Relaxed point defects in Nb2O5 (P41212)

Each is one defect in a periodic cell, named by the atoms that it adds and removes. Nearby atoms may have rearranged, and its site needn't be the most stable one. Unless it was free, the lattice is the bulk crystal's, which may come from another functional.

Nb in place of one O atom (Nb65O159, charge +7), loosely relaxed in r2SCAN:
224
Lattice="7.8023 7.8023 0 -7.8023 7.8023 0 0 0 25.7025" pbc="T T T"
O 0.862 5.071 0.016
O -2.284 13.251 0.007
Nb -0.825 14.64 0.833
O 3.124 5.012 1.538
O -4.879 8.807 1.478
O 3.001 8.882 1.604
O -0.708 0.871 1.657
O -4.71 4.867 1.652
Nb -2.597 4.919 1.841
Nb 1.19 5.03 1.839
Nb -2.89 8.681 1.775
Nb 0.905 8.793 1.83
Nb 4.792 8.898 1.784
Nb -2.831 12.573 1.858
Nb 1.311 12.619 1.868
O -0.948 8.791 1.985
O -0.833 12.981 1.968
O -0.776 5.002 2.071
O -6.854 6.878 2.088
O -2.84 10.711 2.098
O -2.732 2.97 2.184
O 1.075 3.044 2.235
O 5.213 6.934 2.15
Nb -6.617 8.949 2.152
O 1.013 10.75 2.182
O -2.912 6.838 2.319
O 1.148 6.912 2.351
O 4.916 4.92 3.861
O 4.958 8.824 3.853
O 1.127 12.707 3.925
O -2.884 4.898 4.014
O 1.129 4.979 4.027
O -6.679 8.833 4.05
O -2.919 8.81 3.963
O 1.047 8.846 4.013
O 2.964 2.976 4.286
O -4.867 6.892 4.275
O 3.009 6.915 4.334
O 2.965 10.741 4.323
O -0.949 10.831 4.342
O -0.9 2.947 4.401
O -0.885 14.698 4.388
O -0.942 6.886 4.465
Nb 4.833 6.89 4.486
Nb -3.001 10.705 4.536
Nb 4.8 10.767 4.531
Nb 0.921 3.113 4.616
Nb -3.021 6.843 4.555
Nb 0.904 6.916 4.588
Nb 0.893 10.749 4.56
Nb 0.936 14.586 4.604
O 4.944 6.905 6.328
O -2.908 2.924 6.366
O 1.071 3.1 6.424
O -6.736 6.763 6.413
O -2.988 6.881 6.39
O 1.118 6.874 6.413
O -2.929 10.731 6.36
O 1.002 10.82 6.385
O 0.96 1.082 8.121
O 4.857 4.964 8.139
O -2.929 4.966 8.181
O -2.917 8.873 8.216
O 0.948 8.889 8.211
O 4.865 8.862 8.215
Nb -2.903 3.163 8.333
O 0.953 4.98 8.292
Nb 4.905 7.058 8.307
Nb -2.905 10.965 8.346
O 0.971 12.788 8.275
Nb 0.999 3.181 8.407
Nb -6.799 7.092 8.385
Nb -2.897 7.068 8.358
Nb 1.014 7.09 8.367
Nb 1.001 10.986 8.366
O -0.971 2.96 8.788
O 2.941 2.96 8.802
O -4.864 6.89 8.803
O -0.963 6.872 8.778
O 2.948 6.877 8.785
O 6.837 6.877 8.777
O -0.972 10.788 8.78
O 2.938 10.77 8.778
O -2.917 2.927 10.443
O 4.894 6.767 10.427
O -2.908 10.739 10.446
O 0.989 2.858 10.475
O -2.907 6.768 10.453
O 1 6.837 10.464
O -6.814 6.854 10.458
O 0.99 10.676 10.452
O -0.893 4.792 10.887
O 2.933 4.79 10.884
O -4.797 8.694 10.904
O -0.96 8.696 10.882
O 2.993 8.692 10.896
O 6.839 8.695 10.895
O -0.89 12.598 10.891
O 2.928 12.595 10.883
Nb -0.987 2.699 10.978
Nb -4.863 6.599 10.978
Nb -0.957 6.599 10.969
Nb 2.946 6.598 10.97
Nb -4.857 10.5 10.986
Nb -0.971 10.503 10.97
Nb 2.937 10.498 10.97
Nb -0.98 14.403 10.967
O -1.043 6.793 12.846
O 6.743 6.79 12.846
O -1.053 10.69 12.849
O 2.87 10.689 12.849
O -1.065 2.899 12.854
O 2.876 2.89 12.862
O -4.936 6.779 12.857
O 2.88 6.774 12.853
Nb -1.244 6.848 14.747
Nb 6.558 6.843 14.749
Nb 2.656 10.726 14.748
Nb -1.247 2.944 14.756
Nb 2.656 2.926 14.761
O 0.85 2.951 14.754
Nb -5.145 6.823 14.757
O 0.853 6.824 14.755
Nb 2.66 6.821 14.751
O -3.051 6.857 14.765
O 4.751 6.854 14.779
O -3.052 10.732 14.777
Nb -1.245 10.747 14.751
O 4.748 10.732 14.781
O 0.849 10.755 14.754
O 0.851 14.633 14.753
O -1.05 4.892 15.247
O -1.028 8.793 15.246
O 2.839 8.775 15.247
O 6.775 8.791 15.239
O -1.052 12.691 15.248
O 2.868 4.875 15.262
O -4.956 8.777 15.259
O 2.868 12.678 15.251
O -0.959 2.944 16.913
O -4.87 6.825 16.918
O -0.968 6.845 16.9
O 2.927 6.823 16.922
O 6.838 6.839 16.902
O -4.874 10.728 16.916
O -0.967 10.744 16.912
O 2.919 10.727 16.91
Nb -0.767 0.991 17.353
Nb -4.671 4.867 17.36
O -2.868 4.887 17.429
Nb -0.765 4.902 17.357
Nb 3.133 4.87 17.372
O -6.765 8.805 17.442
Nb -4.675 8.772 17.363
O -2.872 8.803 17.421
Nb -0.769 8.798 17.359
Nb 3.133 8.774 17.354
O 4.935 8.807 17.39
O -2.865 12.707 17.444
Nb -0.767 12.699 17.366
O 1.037 12.708 17.418
O 1.041 4.908 17.456
O 1.034 8.8 17.458
O 2.954 4.703 19.327
O -1.003 4.892 19.29
O -4.893 8.696 19.32
O -1.029 8.704 19.294
O 2.959 8.706 19.304
O 6.789 8.67 19.278
O -0.958 12.634 19.31
O 2.904 12.567 19.31
O -0.873 2.814 21.142
Nb -1.025 4.633 21.129
Nb -1.046 8.543 21.14
Nb 2.874 8.531 21.143
Nb 6.719 8.55 21.133
Nb 2.879 12.44 21.15
Nb 2.897 4.616 21.169
Nb -4.918 8.535 21.157
Nb -0.998 12.452 21.159
O -4.845 6.714 21.315
O -1.031 6.721 21.329
O 2.904 6.697 21.298
O -0.906 10.636 21.274
O -1.058 14.535 21.297
O -4.993 10.592 21.408
O 2.776 10.626 21.356
O -2.973 4.688 21.71
O 0.951 4.768 21.722
O 0.926 8.671 21.66
O -2.987 8.828 21.718
O 4.806 8.831 21.699
O -6.878 8.613 21.784
O -2.948 12.516 21.752
O 0.95 12.686 21.778
O -1.055 1.102 23.28
O -1.01 8.854 23.343
O -1.001 4.673 23.353
O 2.85 8.732 23.417
O -0.976 12.713 23.384
O 2.873 4.769 23.492
O -4.963 4.979 23.519
O -4.958 8.672 23.526
O 4.687 6.852 23.612
O 0.858 6.73 23.745
O -2.92 6.859 23.696
Nb 0.9 1.108 23.782
Nb 0.915 4.828 23.8
Nb -2.955 5.066 23.795
Nb 4.853 5.076 23.806
Nb 0.923 8.602 23.755
Nb -2.96 9.003 23.805
Nb 4.832 8.959 23.821
Nb 0.942 12.422 23.845
O 0.973 10.663 24.073
O 4.618 10.726 24.168
O -3.041 10.792 24.227
O 0.913 2.819 24.376
O -7.432 7.682 25.158
O -2.585 5.04 25.69
O 5.336 8.337 25.651
O -2.653 8.506 25.651
O 0.864 8.607 25.675
O 0.694 13.038 25.695

Nb in place of one O atom (Nb65O159, charge +2, atomic moments summing to 0.9 μB), loosely relaxed in r2SCAN:
224
Lattice="7.8023 7.8023 0 -7.8023 7.8023 0 0 0 25.7025" pbc="T T T"
O -2.855 4.889 0.024
O 4.856 4.953 0.014
O 1.003 4.856 0.05
O 6.879 8.623 1.637
Nb -6.586 8.672 1.768
Nb 4.84 8.738 1.789
Nb 1.045 8.769 1.847
Nb 1.153 4.849 1.931
Nb -2.723 4.893 1.897
O -0.91 8.631 1.93
Nb -2.774 8.791 1.854
O 2.949 8.94 1.946
O 3.021 12.453 1.932
Nb 1.188 12.611 1.851
Nb -2.721 12.679 1.878
O -0.901 12.818 1.916
O 2.975 4.673 2.009
O -0.892 4.956 2.013
O -4.775 8.939 1.964
O -6.605 6.786 2.302
O -2.991 6.832 2.342
O 1.136 6.805 2.359
O 4.806 6.855 2.392
O -2.739 10.745 2.365
O 0.861 10.711 2.359
O -2.571 2.859 2.477
O 0.712 2.733 2.568
Nb -0.828 1.424 3.572
O -3.038 4.935 4.075
O 0.986 4.923 4.099
O 4.911 4.916 4.086
O -2.846 8.811 4.057
O 0.913 8.789 4.064
O 4.887 8.844 4.106
O 0.903 12.713 4.052
O 6.887 7.395 4.37
O -4.908 10.608 4.39
O 2.836 10.761 4.38
O -1.054 6.802 4.458
Nb -3.039 6.899 4.549
O -4.962 7.153 4.477
Nb 0.976 14.615 4.489
Nb 4.689 6.816 4.572
Nb 0.796 6.881 4.56
O 2.893 6.898 4.614
Nb -2.98 10.728 4.556
Nb 0.831 10.715 4.56
O -1.027 10.775 4.608
Nb 4.643 10.851 4.617
Nb 1.052 3.077 4.712
O -1.011 3.029 4.788
O -2.984 6.841 6.416
O 5.052 6.805 6.412
O -6.887 6.892 6.384
O 0.9 6.87 6.43
O 1.038 10.737 6.427
O -3.045 10.774 6.429
O 4.669 10.802 6.478
O 1.142 2.845 6.553
O -2.868 4.961 8.329
O 0.991 4.957 8.317
O 4.884 4.953 8.328
Nb -6.808 7.05 8.31
Nb -2.91 7.051 8.348
Nb 4.916 7.051 8.335
O -2.892 8.859 8.282
O 1.009 8.861 8.331
O 4.902 8.86 8.267
Nb 1.004 10.953 8.346
O 1 12.759 8.29
O 0.987 1.044 8.411
Nb -2.908 3.153 8.394
Nb 1.012 3.153 8.444
Nb 0.997 7.053 8.353
Nb -2.904 10.951 8.354
O -0.958 2.935 8.813
O -4.859 6.844 8.785
O 2.955 6.849 8.767
O -0.958 6.862 8.798
O -0.953 10.751 8.785
O 2.94 10.763 8.836
O -0.952 14.64 8.79
O -4.845 10.742 8.852
O 1.003 2.884 10.538
O -2.91 6.787 10.47
O 1 6.756 10.47
O 4.903 6.794 10.458
O -2.892 10.65 10.484
O 0.991 10.693 10.483
O 4.891 10.652 10.501
O 0.995 14.546 10.465
O -0.961 4.759 10.907
O 2.979 4.762 10.915
O -4.852 8.659 10.943
O -0.925 8.66 10.924
O 2.939 8.661 10.922
O 6.868 8.659 10.924
O -0.973 12.561 10.913
O 2.98 12.562 10.929
Nb -0.957 2.664 10.996
Nb -4.863 6.57 10.964
Nb -0.957 6.569 10.964
Nb 2.957 6.569 10.959
Nb -4.825 10.466 11.003
Nb -0.943 10.47 10.977
Nb 2.937 10.47 10.986
Nb -0.944 14.369 10.965
O -4.918 6.757 12.849
O -1.011 6.755 12.847
O 2.9 6.754 12.842
O -1.001 14.559 12.848
O -1.022 2.866 12.867
O -4.874 10.684 12.875
O -1.01 10.665 12.855
O 2.886 10.671 12.864
O 0.881 2.942 14.743
Nb -5.108 6.829 14.75
O -3.017 6.843 14.748
O 0.885 6.836 14.742
Nb 2.696 6.828 14.745
O 4.786 6.844 14.745
Nb -1.213 2.933 14.773
Nb 2.69 2.936 14.772
Nb -1.206 6.826 14.751
Nb 6.597 6.826 14.75
O -3.018 10.737 14.774
Nb -1.21 10.732 14.758
O 0.879 10.746 14.761
Nb 2.688 10.738 14.765
O 4.781 10.739 14.765
O 0.884 14.64 14.758
O -1.01 4.879 15.231
O 2.895 4.882 15.23
O -4.916 8.78 15.223
O -1.004 8.777 15.217
O 2.889 8.779 15.218
O 6.797 8.778 15.225
O -1.011 12.681 15.226
O 2.894 12.683 15.229
O -0.923 2.929 16.904
O -4.827 6.828 16.899
O -0.933 6.827 16.899
O 2.974 6.829 16.894
O -4.838 10.734 16.907
O -0.927 10.731 16.9
O 2.967 10.733 16.904
O -0.933 14.628 16.899
Nb -0.727 0.975 17.364
Nb -4.633 4.884 17.382
O -2.821 4.884 17.373
Nb -0.733 4.883 17.388
O 1.078 4.894 17.37
Nb 3.168 4.887 17.385
O -6.72 8.782 17.375
Nb -4.626 8.781 17.363
O -2.818 8.792 17.35
Nb -0.727 8.781 17.362
O 1.081 8.785 17.354
Nb 3.173 8.781 17.358
O 4.982 8.793 17.359
O -2.824 12.688 17.377
Nb -0.733 12.681 17.379
O 1.079 12.694 17.378
O -4.819 4.831 19.28
O -0.92 4.815 19.285
O 2.965 4.831 19.282
O -4.811 8.728 19.261
O -0.932 8.733 19.259
O 2.958 8.72 19.254
O 6.857 8.731 19.261
O -0.932 12.622 19.278
Nb -4.883 8.529 21.141
Nb -0.995 8.531 21.139
Nb 2.899 8.529 21.133
Nb 6.805 8.528 21.138
O -0.981 2.823 21.217
Nb -0.975 4.632 21.177
Nb 2.909 4.632 21.17
O -4.888 6.722 21.198
O -1.003 6.722 21.183
O 2.916 6.722 21.2
O -4.911 10.625 21.192
O -0.99 10.622 21.205
O 2.906 10.623 21.189
Nb -0.988 12.431 21.165
Nb 2.925 12.432 21.168
O -1.009 14.522 21.192
O -6.838 8.721 21.603
O -2.931 8.736 21.636
O 0.959 8.72 21.633
O 4.857 8.745 21.61
O 0.969 12.632 21.645
O -2.926 4.834 21.668
O 0.968 4.855 21.678
O -2.94 12.621 21.659
O -0.994 0.993 23.309
O -4.877 4.898 23.333
O -0.98 4.938 23.346
O 2.915 4.903 23.348
O -4.873 8.828 23.295
O -0.986 8.789 23.311
O 2.904 8.814 23.294
O -0.984 12.716 23.335
Nb 0.957 1.221 23.718
Nb 4.849 9.023 23.724
O -2.928 3.026 23.8
O 0.942 3.03 23.776
Nb -2.931 5.113 23.801
Nb 0.969 5.105 23.827
Nb 4.862 5.12 23.79
O -6.822 6.916 23.765
O 4.867 6.922 23.768
Nb -2.94 9.018 23.762
Nb 0.955 9.009 23.754
O -2.918 10.823 23.82
O 0.949 10.812 23.791
Nb 0.966 12.918 23.771
O -2.965 6.923 23.852
O 0.977 6.915 23.868
O -6.77 8.802 25.6
O 4.783 8.8 25.63
O -2.879 8.835 25.692
O 1.012 8.834 25.689
O 1.02 12.696 25.687

Nb in place of one O atom (Nb65O159, charge +4, atomic moments summing to 0.9 μB), loosely relaxed in r2SCAN:
224
Lattice="7.8023 7.8023 0 -7.8023 7.8023 0 0 0 25.7025" pbc="T T T"
O -2.906 4.905 0.002
O 4.846 4.931 0.016
O 0.807 8.724 0.02
O 0.912 5.059 0.063
O 0.815 12.858 0.059
O -0.309 0.628 0.909
O -4.985 8.759 1.355
O 2.854 8.828 1.716
Nb -2.759 4.845 1.901
Nb 1.134 4.87 1.94
O 2.948 4.853 1.94
Nb -2.963 8.734 1.871
Nb 0.813 8.743 1.921
Nb 4.635 8.755 1.861
O 2.953 12.464 1.859
Nb -2.769 12.635 1.912
Nb 1.148 12.633 1.947
O -0.957 12.671 1.942
O -0.955 4.947 1.964
O -1.075 8.665 1.987
Nb -6.647 8.754 2.102
O -2.798 2.844 2.304
O 0.863 2.895 2.342
O -3.12 6.806 2.323
O 4.883 6.844 2.311
O -3.009 10.675 2.33
O 0.98 6.835 2.393
O 0.85 10.67 2.352
O -6.725 6.763 2.454
O -3.009 4.837 4.032
O -3.181 8.741 3.974
O 4.786 8.75 3.972
O 0.915 0.944 4.074
O 4.807 4.85 4.05
O 0.857 4.868 4.083
O 0.924 8.747 4.055
O 0.859 12.608 4.079
O 2.76 2.908 4.412
O 6.694 6.834 4.443
O -1.128 6.868 4.436
O 2.784 10.676 4.404
O -1.116 2.844 4.533
O 2.792 6.799 4.477
Nb 4.609 6.8 4.545
O -1.14 10.593 4.497
Nb -3.219 10.704 4.548
Nb 4.6 10.697 4.545
Nb 0.697 2.954 4.607
O -5.026 6.749 4.579
Nb -3.206 6.786 4.555
Nb 0.694 6.815 4.584
Nb 0.686 10.668 4.585
Nb 0.698 14.529 4.603
O 0.912 2.984 6.447
O -2.978 6.868 6.416
O 0.858 6.851 6.441
O 4.797 6.878 6.406
O -3.082 10.732 6.413
O 4.726 10.733 6.409
O 0.892 10.754 6.436
O 0.83 14.623 6.458
O 4.936 4.965 8.247
O 1.031 1.075 8.259
Nb -2.951 3.158 8.33
O -2.875 4.963 8.258
O 1.015 4.973 8.308
Nb -2.936 7.062 8.335
Nb 4.863 7.061 8.333
O -2.881 8.869 8.289
O 1.023 8.873 8.29
O 4.926 8.867 8.288
Nb -2.946 10.962 8.335
O 1.017 12.774 8.307
Nb 0.958 3.17 8.381
Nb -6.84 7.075 8.37
Nb 0.961 7.071 8.361
Nb 0.956 10.972 8.36
O -0.984 2.962 8.802
O 2.926 2.972 8.816
O -4.873 6.868 8.803
O -0.978 6.872 8.813
O 2.928 6.866 8.8
O 6.823 6.877 8.813
O -0.984 10.763 8.801
O 2.922 10.769 8.806
O 0.969 2.871 10.482
O -2.928 6.775 10.471
O 0.974 6.803 10.481
O 4.872 6.774 10.465
O -2.93 10.702 10.468
O 0.969 10.678 10.477
O 4.867 10.702 10.465
O 0.974 14.607 10.48
O -0.933 4.783 10.928
O 2.926 4.784 10.926
O -4.851 8.684 10.942
O -0.963 8.686 10.948
O 2.953 8.685 10.94
O 6.838 8.686 10.945
O -0.938 12.585 10.922
O 2.926 12.586 10.924
Nb -1.001 2.69 10.961
Nb -4.879 6.59 10.964
Nb -0.986 6.589 10.964
Nb 2.919 6.59 10.963
Nb -4.88 10.492 10.967
Nb -0.992 10.493 10.966
Nb 2.915 10.492 10.962
Nb -0.99 14.392 10.958
O -1.046 2.903 12.851
O 2.897 2.907 12.856
O -4.914 6.78 12.858
O -1.035 6.782 12.857
O 2.882 6.781 12.856
O 6.768 6.781 12.851
O -1.04 10.711 12.856
O 2.886 10.709 12.852
Nb -1.212 2.965 14.74
Nb 2.69 2.966 14.743
Nb 6.591 6.846 14.739
Nb -5.111 6.85 14.746
Nb -1.212 6.86 14.745
Nb 2.691 6.852 14.743
Nb -1.212 10.769 14.746
Nb 2.69 10.768 14.74
O 0.879 2.986 14.757
O -3.022 6.889 14.786
O 0.881 6.852 14.768
O 4.782 6.888 14.777
O -3.021 10.748 14.781
O 4.782 10.749 14.779
O 0.88 10.784 14.768
O 0.881 14.651 14.76
O -0.981 1.007 15.227
O -4.89 4.909 15.243
O -1.026 4.908 15.239
O 2.912 4.909 15.239
O -4.934 8.808 15.234
O -0.99 8.814 15.223
O 2.884 8.808 15.224
O -1.026 12.71 15.244
O -0.926 2.958 16.912
O -4.842 6.855 16.927
O -0.922 6.856 16.901
O 2.978 6.855 16.92
O -4.829 10.762 16.891
O -0.933 10.769 16.926
O 2.982 10.763 16.892
O -0.919 14.658 16.888
Nb -0.717 1.006 17.319
Nb -4.617 8.813 17.335
Nb -0.712 8.817 17.334
Nb 3.185 8.815 17.327
Nb -4.631 4.904 17.378
O -2.821 4.93 17.434
Nb -0.728 4.914 17.364
O 1.081 4.923 17.39
Nb 3.172 4.903 17.37
O -6.719 8.824 17.444
O -2.813 8.804 17.372
O 1.093 8.82 17.371
O 4.991 8.82 17.385
O -2.822 12.717 17.436
Nb -0.729 12.723 17.391
O 1.08 12.707 17.397
O 2.951 4.767 19.293
O -0.898 4.85 19.297
O 6.826 8.641 19.258
O -0.906 8.724 19.253
O -4.787 8.882 19.268
O 2.966 8.854 19.259
O 2.961 12.563 19.301
O -0.905 12.812 19.316
O -4.814 6.782 21.143
Nb -4.743 8.602 21.103
Nb -0.892 8.585 21.113
Nb 2.933 8.601 21.096
Nb 6.836 8.601 21.097
O -0.926 2.837 21.247
Nb -0.923 4.683 21.161
Nb 2.968 4.688 21.159
O 2.934 6.771 21.167
O -0.882 10.704 21.159
Nb -0.91 12.526 21.18
Nb 2.986 12.487 21.174
O -0.802 6.756 21.28
O -4.732 10.678 21.387
O 3.047 10.666 21.387
O -0.782 14.613 21.414
O 1.046 1.056 21.624
O -2.816 8.745 21.608
O 1.039 4.741 21.728
O -2.85 4.892 21.676
O 4.946 4.95 21.674
O 4.907 8.703 21.668
O 1.045 8.818 21.661
O 1.064 12.653 21.73
O -4.704 8.722 23.34
O -0.874 8.942 23.281
O -0.941 1.099 23.407
O -0.906 4.751 23.39
O 2.988 5.04 23.389
O -4.807 5.087 23.381
O 2.952 8.621 23.394
O -0.845 12.681 23.397
Nb 1.151 1.227 23.601
Nb 4.805 9.035 23.739
O -3.008 3.015 23.842
Nb 4.887 5.007 23.81
Nb -2.856 5.137 23.826
O -2.639 6.948 23.823
O 0.941 6.853 23.788
Nb 0.992 8.799 23.832
Nb -2.819 8.985 23.795
O -2.8 10.861 23.801
Nb 0.992 4.976 23.874
Nb 1.075 12.616 23.871
O 5.378 6.902 23.962
O 1.27 10.766 23.991
O -6.736 7.019 24.158
O 1.25 2.937 24.266
Nb 7.144 7.53 24.931
O 5.093 8.717 25.7
O -2.762 8.872 25.683

Nb in place of one O atom (Nb65O159, charge +6, atomic moments summing to 0.9 μB), loosely relaxed in r2SCAN:
224
Lattice="7.8023 7.8023 0 -7.8023 7.8023 0 0 0 25.7025" pbc="T T T"
O 5.335 5.421 0.011
Nb -0.94 14.652 0.859
O -4.807 4.871 1.632
O 3.026 4.899 1.56
O -4.863 8.8 1.569
O 2.946 8.828 1.62
Nb 1.12 4.987 1.828
O 6.896 8.644 1.814
Nb -2.898 8.667 1.806
Nb 0.896 8.776 1.842
Nb 4.753 8.863 1.844
Nb 1.095 1.11 1.88
Nb -2.693 4.897 1.851
Nb -2.898 12.547 1.878
Nb 1.211 12.639 1.862
O -0.918 12.865 1.872
O -0.872 4.931 2.012
O -0.965 8.762 1.99
O -2.863 2.948 2.208
O 0.985 2.989 2.163
O 5.065 6.855 2.203
O -2.885 10.679 2.162
O 0.961 10.742 2.163
O 0.862 14.649 2.19
O -2.964 6.812 2.334
O 1.075 6.866 2.343
O 4.837 4.873 3.895
O -6.773 8.806 3.896
O 4.843 8.788 3.905
O 1.052 12.7 3.905
O -2.952 4.872 4.012
O 1.023 4.901 3.993
O -2.963 8.774 3.986
O 0.993 8.814 4.006
O 2.894 2.935 4.311
O -4.925 6.844 4.343
O 2.888 10.73 4.339
O -1.016 10.802 4.349
O -1 2.892 4.372
O -1.01 6.84 4.439
O 2.912 6.838 4.358
O 6.806 6.831 4.392
Nb 0.83 2.995 4.54
Nb 4.737 6.842 4.493
Nb -3.079 10.676 4.537
Nb 0.819 10.736 4.536
Nb 4.72 10.753 4.54
Nb 0.83 14.647 4.508
Nb -3.096 6.816 4.562
Nb 0.823 6.858 4.561
O 4.872 6.888 6.342
O 0.968 3.003 6.372
O -6.836 6.871 6.352
O -2.994 6.866 6.405
O 1.012 6.867 6.399
O -2.978 10.737 6.371
O 0.938 10.787 6.369
O 4.838 10.762 6.377
O 0.99 1.075 8.183
O -2.904 4.971 8.225
O 0.981 4.975 8.239
O 4.888 4.97 8.176
O -2.895 8.877 8.233
O 0.984 8.883 8.211
O 4.891 8.871 8.215
O 1 12.779 8.204
Nb -2.906 3.169 8.337
Nb 0.996 3.173 8.342
Nb -6.805 7.074 8.315
Nb 1.007 7.08 8.347
Nb 4.902 7.067 8.303
Nb -2.909 10.971 8.336
Nb 0.996 10.977 8.338
Nb -2.903 7.074 8.353
O -0.963 2.964 8.776
O 2.939 2.969 8.779
O -4.866 6.879 8.783
O -0.958 6.872 8.783
O 2.947 6.872 8.776
O 6.843 6.87 8.762
O -0.964 10.785 8.775
O 2.937 10.773 8.777
O 0.99 2.885 10.443
O 4.897 6.787 10.425
O -2.911 10.715 10.44
O 0.989 10.696 10.44
O 4.889 10.708 10.444
O 0.987 14.615 10.43
O -2.912 6.785 10.455
O 0.999 6.809 10.452
O -0.93 4.79 10.895
O 2.949 4.791 10.893
O -4.832 8.693 10.9
O -0.954 8.694 10.891
O 2.964 8.692 10.894
O 6.847 8.693 10.89
O -0.933 12.595 10.893
O 2.941 12.593 10.897
Nb -0.962 14.403 10.95
Nb -0.965 2.697 10.96
Nb -4.872 6.599 10.958
Nb -0.956 6.597 10.96
Nb 2.953 6.599 10.959
Nb -4.863 10.5 10.964
Nb -0.963 10.502 10.959
Nb 2.939 10.5 10.961
O -1.021 2.882 12.845
O 2.883 2.885 12.849
O -4.934 6.787 12.847
O -1.013 6.79 12.845
O 2.894 6.781 12.848
O 6.78 6.789 12.84
O -1.02 10.688 12.845
O 2.881 10.682 12.847
Nb -1.213 2.925 14.746
Nb -5.113 6.822 14.747
Nb -1.212 6.831 14.744
Nb 2.692 6.821 14.748
Nb 6.591 6.832 14.74
Nb -1.213 10.736 14.746
Nb 2.689 10.721 14.748
O 0.881 2.928 14.762
Nb 2.689 2.92 14.75
O -3.021 6.829 14.757
O 0.883 6.829 14.762
O 4.782 6.83 14.769
O -3.022 10.731 14.765
O 0.88 10.728 14.762
O 4.78 10.731 14.764
O 0.88 14.632 14.77
O -1.013 4.876 15.244
O -1.013 8.778 15.247
O 6.788 8.777 15.245
O -1.015 12.68 15.243
O 2.891 12.672 15.25
O 2.887 4.87 15.256
O -4.911 8.771 15.253
O 2.886 8.77 15.254
O -0.937 2.927 16.908
O -4.837 6.821 16.918
O -0.941 6.828 16.906
O 2.963 6.821 16.924
O -4.845 10.721 16.915
O -0.939 10.73 16.909
O 2.958 10.721 16.912
O -0.945 14.632 16.912
Nb -0.742 0.978 17.372
Nb -4.646 4.868 17.364
O -2.841 4.884 17.43
Nb -0.74 4.88 17.358
O 1.066 4.895 17.448
Nb 3.16 4.867 17.371
O -6.737 8.787 17.414
Nb -4.647 8.77 17.371
O -2.842 8.792 17.433
Nb -0.741 8.784 17.361
Nb 3.16 8.772 17.371
O 4.967 8.793 17.429
O -2.837 12.687 17.431
Nb -0.741 12.687 17.367
O 1.065 12.695 17.406
O 1.065 8.787 17.455
O 2.974 4.744 19.319
O -0.972 4.805 19.293
O -4.88 8.696 19.322
O -0.98 8.707 19.296
O 2.988 8.727 19.321
O 6.876 8.726 19.311
O -0.926 12.62 19.304
O 2.918 12.58 19.31
Nb -0.993 4.636 21.144
Nb -0.987 8.553 21.147
Nb 2.926 4.632 21.168
Nb -4.879 8.55 21.171
Nb 2.949 8.557 21.168
Nb 6.822 8.554 21.169
Nb -0.982 12.459 21.162
Nb 2.908 12.464 21.157
O -0.841 2.821 21.3
O -4.806 6.728 21.324
O -0.97 6.732 21.311
O 2.964 6.729 21.306
O -0.862 10.645 21.279
O -1.001 14.538 21.266
O -4.951 10.609 21.389
O 2.846 10.652 21.37
O -2.941 4.733 21.693
O 0.986 4.816 21.688
O 0.993 8.719 21.674
O -2.934 8.827 21.702
O 4.899 8.847 21.721
O -2.916 12.53 21.715
O -6.812 8.619 21.823
O 0.98 12.698 21.8
O -0.948 8.884 23.341
O -0.96 4.79 23.351
O 6.863 8.724 23.394
O 2.918 8.831 23.447
O -0.95 12.739 23.383
O 2.913 4.813 23.456
O -4.93 5.009 23.517
O -4.897 8.688 23.52
O 4.74 6.879 23.554
O 0.994 6.845 23.716
O -2.839 6.896 23.693
Nb 0.949 4.983 23.778
Nb -2.922 5.104 23.791
Nb 4.864 5.108 23.812
Nb 0.978 8.743 23.777
Nb -2.913 9.02 23.805
Nb 4.906 8.957 23.839
Nb 0.981 1.193 23.874
Nb 0.959 12.506 23.866
O -2.973 10.815 24.149
O 4.825 10.75 24.082
O 1.002 2.944 24.219
O 1.003 10.751 24.218
O -7.15 8.205 25.616
O 0.663 13.28 25.638
O -2.72 5.035 25.691
O 0.804 5.101 25.692
O 5.281 8.317 25.682
O -2.695 8.557 25.66
O 0.833 8.59 25.674
